Relaxed point defects in ZrYb4N4 (C2/m)

Each is one defect in a periodic cell, named by the atoms that it adds and removes. Nearby atoms may have rearranged, and its site needn't be the most stable one. Unless it was free, the lattice is the bulk crystal's, which may come from another functional.

One interstitial H atom (HN16Yb16Zr4, net moment 8 μB), relaxed in r2SCAN with the lattice free:
37
Lattice="5.6336 -5.0472 -0.0109 1.4593 -1.6771 7.2283 -5.6358 -8.4144 0.0009" pbc="T T T"
N -1.447 -11.737 0.632
N -1.434 -8.366 0.625
N 4.191 -6.686 0.625
N -1.434 -5.003 0.625
Yb -3.095 -10.05 1.337
Yb 2.544 -8.377 1.328
Yb -3.094 -6.69 1.344
Yb 2.539 -5.006 1.326
N 0.971 -10.059 2.045
N 0.983 -6.683 2.045
N -4.678 -8.371 2.056
N 0.987 -3.32 2.051
Yb -0.433 -11.728 2.767
Yb -0.424 -8.37 2.765
Yb 5.205 -6.698 2.758
Yb -0.421 -4.999 2.767
H 3.543 -4.999 3.566
Yb 1.876 -10.053 4.365
Yb -3.763 -8.372 4.374
Yb 1.882 -6.692 4.364
Yb 1.88 -3.306 4.371
N 0.466 -11.739 5.087
N 0.483 -8.365 5.083
N 6.099 -6.681 5.074
N 0.495 -5 5.09
Yb -1.093 -10.043 5.802
Yb 4.545 -8.371 5.793
Yb -1.09 -6.688 5.798
Yb 4.547 -5.001 5.805
N 2.888 -10.06 6.504
N -2.747 -8.37 6.518
N 2.896 -6.682 6.498
N 2.894 -3.318 6.504
Zr 1.45 -15.095 7.185
Zr 1.454 -11.733 7.178
Zr 1.455 -8.366 7.181
Zr 1.459 -5.001 7.174
